Relaxed structures: Hg0.625Cd0.375Te/Hg0.5625Mg0.4375Te on CdTe(001)

Each layer is strained to the substrate's lattice, and an alloy is one quasirandom cell.

A superlattice of the two layers (Cd7Hg30Mg11Te48), relaxed in r2SCAN:
96
Lattice="9.232 0 0 0 9.232 0 0 0 38.9903" pbc="T T T"
Hg 9.23 0 0.799
Cd 4.615 4.625 0.807
Hg 9.229 4.624 0.8
Hg 4.618 9.229 0.807
Te 2.306 4.615 2.436
Te 6.921 4.618 2.444
Te 2.305 9.228 2.435
Te 6.927 9.225 2.445
Hg 2.305 2.305 4.074
Hg 6.923 2.306 4.077
Hg 2.305 6.922 4.078
Hg 6.924 6.921 4.087
Te -0.001 2.308 5.719
Te 4.613 2.306 5.722
Te 0.001 6.92 5.724
Te 4.612 6.924 5.727
Hg 0 0 7.358
Cd 4.618 0 7.354
Cd 4.618 4.614 7.354
Cd 9.229 4.613 7.356
Te 2.313 -0.001 8.991
Te 6.917 -0.001 8.998
Te 2.308 4.615 8.982
Te 6.924 4.615 8.992
Hg 2.309 2.308 10.63
Cd 6.924 2.308 10.628
Hg 2.309 6.922 10.63
Cd 6.923 6.922 10.628
Te 4.62 2.311 12.268
Te 9.23 2.305 12.263
Te 4.621 6.92 12.269
Te 9.229 6.926 12.264
Hg 0 0 13.911
Hg 4.615 0 13.91
Cd 4.611 4.615 13.905
Hg 9.229 4.615 13.903
Te 2.308 0.001 15.549
Te 6.922 0.003 15.549
Te 2.307 4.613 15.54
Te 6.917 4.613 15.539
Hg 2.311 2.308 17.191
Hg 6.918 2.309 17.192
Hg 2.31 6.922 17.183
Hg 6.916 6.923 17.18
Te 4.614 2.323 18.844
Te 9.23 2.309 18.824
Te 4.615 6.894 18.835
Te 9.227 6.934 18.812
Mg 4.621 4.61 20.439
Hg 9.23 0.003 20.461
Hg 9.217 4.627 20.453
Hg 4.618 9.22 20.455
Te 2.341 4.665 22.042
Te 6.877 4.615 22.074
Te 2.308 9.219 22.102
Te 6.924 9.225 22.118
Mg 6.93 2.314 23.646
Hg 2.319 2.341 23.682
Mg 2.306 6.922 23.683
Mg 6.924 6.91 23.663
Te 4.62 6.872 25.235
Te 9.227 6.871 25.234
Te 4.668 2.343 25.28
Te 9.195 2.347 25.271
Hg 9.225 9.218 26.85
Mg 4.628 4.621 26.888
Mg 9.224 4.62 26.889
Hg 4.633 9.214 26.855
Te 2.31 4.611 28.428
Te 6.926 4.664 28.463
Te 2.312 9.227 28.478
Te 6.929 9.207 28.518
Hg 2.313 2.314 30.1
Hg 6.917 2.329 30.098
Hg 2.317 6.907 30.103
Mg 6.916 6.914 30.102
Te -0.001 2.317 31.732
Te 4.652 6.883 31.72
Te 9.203 6.927 31.695
Te 4.615 2.332 31.753
Mg 4.615 4.621 33.348
Hg 4.623 9.215 33.342
Hg 9.229 9.227 33.347
Hg 9.213 4.633 33.362
Te 2.336 4.667 34.949
Te 6.872 4.622 34.988
Te 2.31 9.204 34.978
Te 6.926 9.226 35.014
Mg 6.925 2.315 36.542
Hg 2.319 2.328 36.56
Mg 2.308 6.924 36.585
Mg 6.919 6.918 36.571
Te 9.206 2.311 38.148
Te 4.615 6.917 38.138
Te 9.227 6.927 38.127
Te 4.657 2.315 38.166
